Relaxed structures: Zn0.5625Cd0.4375Se/Cd0.1875Mg0.8125Se on Zn0.75Cd0.25Se(001)

Each layer is strained to the substrate's lattice, and an alloy is one quasirandom cell.

Bulk Cd0.1875Mg0.8125Se, strained in its (001) plane (3 Cd, 13 Mg and 16 Se atoms), relaxed in r2SCAN+rVV10:
32
Lattice="8.1515 0 0 0 8.1515 0 0 0 12.4776" pbc="T T T"
Cd 0 -0.001 0.799
Mg 4.076 0 0.767
Mg 4.075 4.076 0.756
Mg 8.151 4.075 0.796
Se 2.05 4.076 2.314
Se 6.1 4.076 2.314
Se 2.105 0 2.38
Se 6.047 0 2.38
Mg 2.067 2.063 3.881
Mg 6.086 2.063 3.881
Mg 2.066 6.089 3.881
Mg 6.086 6.089 3.881
Se 0 2.042 5.367
Se 0 6.108 5.367
Se 4.076 2.045 5.465
Se 4.076 6.107 5.466
Cd 0 -0.001 7.03
Mg 4.076 0.001 7.001
Cd 0 4.075 7.04
Mg 4.076 4.076 7.007
Se 2.096 0 8.621
Se 6.056 0 8.621
Se 2.1 4.076 8.622
Se 6.052 4.076 8.621
Mg 2.047 2.039 10.156
Mg 6.104 2.039 10.156
Mg 2.046 6.113 10.156
Mg 6.104 6.114 10.156
Se 4.076 2.033 11.71
Se 0 2.09 11.669
Se -0.001 6.06 11.669
Se 4.075 6.118 11.71

A superlattice of the two layers (15 Cd, 20 Mg, 48 Se and 13 Zn atoms), relaxed in r2SCAN:
96
Lattice="8.1515 0 0 0 8.1515 0 0 0 36.5884" pbc="T T T"
Zn 0.023 0.016 0.593
Zn 4.052 0.024 0.58
Zn 0.026 4.049 0.657
Cd 4.046 4.062 0.656
Se 6.108 0.005 1.916
Se 2.041 0.087 2.009
Se 6.221 4.084 2.111
Se 1.929 3.968 2.208
Zn 2.016 1.957 3.611
Cd 2.023 6.171 3.643
Cd 6.119 1.973 3.658
Cd 6.127 6.193 3.66
Se 3.943 1.923 5.136
Se 0.122 1.905 5.159
Se 0.004 6.218 5.314
Se 4.07 6.221 5.291
Zn 0.036 0.036 6.732
Zn 4.026 0.045 6.728
Cd 0.049 4.013 6.725
Cd 4.025 4.024 6.723
Se 6.118 0.126 8.057
Se 2.02 0.009 8.19
Se 6.113 3.963 8.303
Se 2.036 4.081 8.435
Zn 2.016 1.975 9.687
Zn 6.141 1.965 9.68
Zn 2.015 6.192 9.69
Cd 6.15 6.196 9.681
Se 4.078 1.895 11.012
Se 0.005 2.001 11.114
Se 3.965 6.25 11.14
Se 0.122 6.134 11.244
Zn 0.048 4.027 12.541
Cd 4.035 4.031 12.528
Zn 0.037 0.034 12.6
Zn 4.032 0.044 12.6
Se 6.109 0.012 13.907
Se 2.036 0.125 14.048
Se 6.222 4.073 13.959
Se 1.937 3.951 14.102
Zn 2.018 2.024 15.607
Cd 6.118 2.027 15.597
Cd 2.028 6.129 15.57
Cd 6.127 6.135 15.571
Se 3.964 2.042 17.113
Se 0.1 2.077 17.13
Se 4.079 6.115 17.215
Se 8.151 6.069 17.23
Mg 4.056 0.027 18.687
Mg 0.017 4.047 18.749
Mg 4.056 4.053 18.692
Cd 0.015 0.028 18.781
Se 6.093 4.053 20.236
Se 2.126 0.007 20.342
Se 6.025 0.018 20.302
Se 2.057 4.069 20.276
Mg 2.074 2.056 21.836
Mg 6.077 2.054 21.822
Mg 2.073 6.097 21.82
Mg 6.076 6.095 21.783
Se 8.147 2.041 23.29
Se 8.141 6.11 23.271
Se 4.08 2.045 23.406
Se 4.086 6.108 23.386
Mg 4.079 4.082 24.925
Mg 4.079 8.147 24.921
Cd 8.15 8.145 24.942
Cd 8.15 4.082 24.951
Se 2.101 0 26.53
Se 6.052 0 26.533
Se 2.105 4.078 26.525
Se 6.047 4.078 26.528
Mg 2.066 2.043 28.052
Mg 6.088 2.043 28.052
Mg 2.066 6.111 28.051
Mg 6.088 6.111 28.051
Se 0 2.106 29.534
Se 0 6.046 29.529
Se 4.079 2.041 29.627
Se 4.078 6.113 29.623
Mg 8.148 4.08 31.146
Cd 8.149 8.149 31.106
Mg 4.082 4.08 31.163
Mg 4.084 8.15 31.151
Se 2.029 4.083 32.684
Se 6.125 4.09 32.704
Se 2.074 8.147 32.71
Se 6.083 8.139 32.73
Mg 2.012 2.043 34.209
Mg 6.143 2.042 34.223
Mg 2.012 6.111 34.232
Mg 6.146 6.111 34.272
Se 4.07 1.954 35.682
Se 4.058 6.204 35.725
Se 0.008 2.057 35.792
Se 0.026 6.09 35.838
